Relaxed structures from a DFT study of these cases:
- a (110) superlattice of perovskite SrTiO3 and BaZrO3; 3 and 1 cation planes in turn, stress-free
- perovskite BaZrO3; stress-free

They can include metastable forms, forms that only their symmetry keeps from distorting, and reference structures, such as a clean host or a free molecule. Many lattices were held, and may come from another functional. Learned potentials proposed many of the starting structures, and made any amorphous part.

A crystal, started in the perovskite structure (2 Ba, 24 O, 6 Sr, 6 Ti and 2 Zr atoms), loosely relaxed in PBEsol with the lattice free:
40
Lattice="3.9481 -3.9538 -0.002 -0.0011 0.0029 8.015 -7.9223 -7.9337 -0.0017" pbc="T T T"
O -5.814 -5.876 0.026
Sr -4.039 -4.053 0.012
O 1.927 -1.995 0.059
O -0.097 -6.005 1.774
O -1.997 -4.059 1.808
Ti -5.897 -9.861 1.905
O -3.929 -9.925 1.894
O -5.893 -7.901 1.939
Ti -5.929 -5.944 1.895
Zr -1.973 -1.982 1.992
O -2.019 -7.958 2.083
Ti -2.023 -5.987 2.073
O -3.989 -5.932 2.128
O 2 -3.863 2.188
O 0.1 -1.92 2.217
Sr -3.921 -7.879 3.946
Sr -7.83 -7.84 3.912
O -1.922 -5.927 3.939
O -2.109 -9.983 4.036
O -5.692 -9.701 4.04
O 1.717 -6.171 3.994
Sr -4.052 -4.059 4.022
Ba -0.028 -3.985 4.005
O 0.102 -1.943 5.825
Ti -5.874 -9.841 5.852
O -1.983 -7.957 5.903
Ti -5.945 -5.953 5.905
O -3.988 -5.979 5.859
O 2.038 -3.858 5.853
Zr -1.973 -1.98 5.998
O -5.934 -7.898 6.136
Ti -2.048 -6.005 6.143
O -3.932 -9.878 6.175
O -0.099 -5.974 6.185
O -2.034 -4.059 6.158
Sr -7.825 -7.838 7.928
Sr -4.005 -7.965 7.97
O -2.227 -6.149 7.973
Ba 0.026 -3.934 7.998
O -1.719 -1.754 8.005

A crystal, started in the perovskite structure (BaSr3Ti3ZrO12), relaxed in PBEsol with the lattice free:
{"group": "Pmc2_1", "cell": {"a": 5.582, "b": 11.195, "c": 8.061}, "sites": [["Ba", "2a", 0, 0.4972, 0.498], ["O", "2a", 0, 0.2224, 0.9883], ["O", "2a", 0, 0.2534, 0.4852], ["O", "2b", 0.5, 0.0117, 0.9868], ["O", "2b", 0.5, 0.4718, 0.4944], ["O", "4c", 0.2432, 0.3661, 0.7627], ["O", "4c", 0.2433, 0.3661, 0.2198], ["O", "4c", 0.2523, 0.1217, 0.2511], ["O", "4c", 0.2525, 0.1224, 0.7247], ["Sr", "2a", 0, 0.0047, 0.5089], ["Sr", "2b", 0.5, 0.2389, 0.5055], ["Sr", "2b", 0.5, 0.2392, 0.007], ["Ti", "2a", 0, 0.2417, 0.7643], ["Ti", "2a", 0, 0.2436, 0.2573], ["Ti", "2b", 0.5, 0.0009, 0.7586], ["Zr", "2b", 0.5, 0.4999, 0.246]]}

A crystal, started in the perovskite structure (BaSr3Ti3ZrO12), relaxed in r2SCAN+rVV10 with the lattice free:
{"group": "Pmc2_1", "cell": {"a": 5.596, "b": 11.217, "c": 8.077}, "sites": [["Ba", "2a", 0, 0.4975, 0.4978], ["O", "2a", 0, 0.2255, 0.9882], ["O", "2a", 0, 0.2504, 0.4855], ["O", "2b", 0.5, 0.0092, 0.9868], ["O", "2b", 0.5, 0.4762, 0.4946], ["O", "4c", 0.2435, 0.3657, 0.2242], ["O", "4c", 0.2435, 0.3657, 0.7592], ["O", "4c", 0.2522, 0.1216, 0.2489], ["O", "4c", 0.2524, 0.1221, 0.7281], ["Sr", "2a", 0, 0.0038, 0.5077], ["Sr", "2b", 0.5, 0.2392, 0.0056], ["Sr", "2b", 0.5, 0.2395, 0.5048], ["Ti", "2a", 0, 0.2417, 0.7635], ["Ti", "2a", 0, 0.2432, 0.2574], ["Ti", "2b", 0.5, 0.0007, 0.7584], ["Zr", "2b", 0.5, 0.4999, 0.2459]]}

A crystal, started in the perovskite structure (BaSr3Ti3ZrO12), relaxed in LDA with the lattice free:
{"group": "Pmc2_1", "cell": {"a": 5.538, "b": 11.121, "c": 7.937}, "sites": [["Ba", "2a", 0, 0.4961, 0.4974], ["O", "2a", 0, 0.2202, 0.9905], ["O", "2a", 0, 0.2545, 0.4877], ["O", "2b", 0.5, 0.0125, 0.9894], ["O", "2b", 0.5, 0.4668, 0.4945], ["O", "4c", 0.2433, 0.3658, 0.2174], ["O", "4c", 0.2434, 0.3659, 0.7666], ["O", "4c", 0.2523, 0.1218, 0.2541], ["O", "4c", 0.2525, 0.1223, 0.7249], ["Sr", "2a", 0, 0.0053, 0.5057], ["Sr", "2b", 0.5, 0.2377, 0.5028], ["Sr", "2b", 0.5, 0.2385, 0.0041], ["Ti", "2a", 0, 0.2418, 0.7626], ["Ti", "2a", 0, 0.2435, 0.2546], ["Ti", "2b", 0.5, 0.0008, 0.7561], ["Zr", "2b", 0.5, 0.4999, 0.2456]]}
